Relaxed point defects in InAgGeS4 (Pna21)

Each is one defect in a periodic cell, named by the atoms that it adds and removes. Nearby atoms may have rearranged, and its site needn't be the most stable one. Unless it was free, the lattice is the bulk crystal's, which may come from another functional.

Ga in place of one Ge atom (Ag8GaGe7In8S32, charge +1), loosely relaxed in r2SCAN:
56
Lattice="0 8.2145 -6.3748 0 8.2145 6.3748 12.9117 0 0" pbc="T T T"
Ga 3.739 8.281 -6.032
S 10.673 8.027 -4.087
S 3.915 8.374 -3.866
S 7.74 10.004 -3.888
S 1.288 10.565 -3.884
S 1.163 6.132 -3.762
S 7.6 6.2 -3.792
Ge 2.168 4.228 -3.158
In 11.659 5.894 -3.227
Ge 8.633 8.089 -3.17
Ag 11.715 10.188 -3.177
In 5.224 6.447 -3.122
Ag 5.318 10.37 -3.11
S 8.872 8.088 -0.953
S 2.451 12.505 -0.959
S 8.576 3.928 -0.873
S 2.443 4.187 -0.937
S 2.146 8.429 -0.863
S 8.643 12.099 -0.907
S 11.628 2.136 -0.651
S 11.574 5.926 -0.73
S 11.6 14.076 -0.724
S 5.125 6.448 -0.632
S 5.261 10.262 -0.565
S 11.739 10.285 -0.636
In 7.891 1.722 0.023
In 1.08 2.363 0.001
Ge 10.663 4.039 -0.015
Ag 7.607 6.117 0.045
Ag 1.151 6.219 -0.002
Ge 4.204 8.368 -0.003
In 7.663 9.994 0.011
In 1.213 10.582 -0.007
Ge 10.71 12.169 -0.027
Ag 7.86 14.278 0.073
Ag 1.101 14.406 0.092
S 10.481 3.996 2.209
S 3.952 8.355 2.222
S 10.469 12.187 2.195
S 10.741 8.02 2.254
S 4.235 12.563 2.328
S 4.273 4.298 2.366
S 1.187 6.154 2.546
S 7.784 9.987 2.508
S 1.301 10.537 2.485
S 7.682 6.163 2.586
In 5.275 6.471 3
Ag 5.28 10.405 2.966
Ge 2.174 4.266 3.193
In 11.705 5.9 3.159
Ge 8.709 8.076 3.171
Ag 11.744 10.189 3.184
S 9.06 8.043 5.387
S 5.491 7.191 5.549
S 1.948 8.409 5.488
S 5.512 9.314 5.467

Ga in place of one Ge atom (Ag16GaGe15In16S64, charge -1), relaxed in r2SCAN:
112
Lattice="0 -8.2145 -12.7496 0 8.2145 -12.7496 12.9117 -8.2145 0" pbc="T T T"
S 4.245 -3.911 -23.184
S 7.753 -6.428 -23.026
S 1.178 -2.081 -22.925
In 5.211 -1.731 -22.358
Ag 11.739 -6.235 -22.288
S 8.866 -8.342 -20.103
S 2.415 -3.978 -20.089
S 8.67 -4.298 -20
S 2.2 0.194 -19.991
S 11.605 -10.536 -19.832
S 5.149 -1.781 -19.836
S 5.275 -6.19 -19.744
S 11.735 -6.129 -19.737
In 7.671 -6.425 -19.134
Ge 10.731 -4.225 -19.126
Ag 7.615 -2.133 -19.11
Ag 1.168 -1.969 -19.093
Ge 4.269 0.126 -19.127
In 1.225 2.319 -19.129
S 4.071 -8.091 -16.904
S 10.5 -4.224 -16.904
S 4.048 0.134 -16.898
S 10.705 -8.409 -16.815
S 4.231 -3.914 -16.827
S 7.766 -6.426 -16.65
S 7.647 -10.24 -16.572
S 1.305 -5.904 -16.648
S 7.634 -2.03 -16.56
S 1.297 2.317 -16.635
S 1.18 -2.08 -16.548
In 5.229 -1.8 -15.958
In 11.694 -10.529 -15.945
Ge 8.639 -8.344 -15.936
Ag 11.736 -6.244 -15.906
Ag 5.293 -6.067 -15.875
Ge 2.18 -3.989 -15.931
In 11.707 -2.311 -15.935
Ge 8.636 -0.127 -15.942
Ag 5.282 2.162 -15.917
Ge 2.191 4.232 -15.939
S 8.876 -8.324 -13.721
S 2.162 -8.023 -13.689
S 2.381 -3.982 -13.715
S 8.855 -0.127 -13.719
S 2.409 4.24 -13.717
S 8.658 -12.495 -13.626
S 8.677 -4.297 -13.641
S 2.205 0.193 -13.631
S 11.593 -10.524 -13.453
S 5.154 -10.038 -13.457
S 5.144 -1.79 -13.459
S 11.708 -14.342 -13.359
S 5.269 -6.115 -13.36
S 11.728 -6.142 -13.358
S 11.621 -2.329 -13.446
S 5.266 2.035 -13.37
Ge 10.718 -12.445 -12.754
Ga 4.257 -8.074 -12.763
In 7.608 -6.416 -12.794
In 1.226 -5.964 -12.788
Ge 10.717 -4.235 -12.757
Ge 4.267 0.128 -12.761
In 7.671 1.809 -12.776
In 1.215 2.322 -12.769
Ag 7.584 -10.331 -12.736
Ag 7.619 -2.152 -12.734
Ag 1.158 -1.97 -12.725
Ag 1.197 6.294 -12.722
S 10.483 -12.443 -10.529
S 10.702 -8.404 -10.45
S 3.994 -8.075 -10.499
S 10.489 -4.234 -10.531
S 4.045 0.133 -10.538
S 4.242 -3.919 -10.436
S 10.698 -0.191 -10.44
S 7.774 -6.424 -10.278
S 1.288 -5.885 -10.275
S 1.299 2.322 -10.271
S 7.629 -10.239 -10.175
S 1.175 -2.069 -10.176
S 7.63 -2.03 -10.186
In 11.685 -10.525 -9.585
Ge 8.633 -8.34 -9.579
Ag 5.285 -6.11 -9.561
Ge 2.177 -3.983 -9.575
In 11.697 -2.321 -9.583
In 5.226 -1.797 -9.58
Ge 8.635 -0.127 -9.573
Ge 2.192 4.235 -9.566
Ag 11.738 -6.244 -9.542
Ag 5.283 2.15 -9.539
S 8.87 -8.339 -7.35
S 8.672 -4.3 -7.261
S 2.409 -3.976 -7.349
S 2.22 0.196 -7.254
S 11.608 -10.527 -7.087
S 5.155 -1.793 -7.088
S 5.271 -6.183 -6.99
S 11.732 -6.14 -6.995
In 7.666 -6.425 -6.4
Ge 10.729 -4.237 -6.378
Ag 7.624 -2.141 -6.356
Ag 1.172 -1.963 -6.354
Ge 4.279 0.118 -6.363
In 1.222 2.317 -6.387
S 10.507 -4.242 -4.156
S 10.698 -8.41 -4.065
S 4.234 -3.904 -4.088
S 7.756 -6.428 -3.899
S 1.185 -2.081 -3.814
Ag 11.751 -6.252 -3.15
In 5.249 -1.799 -3.138
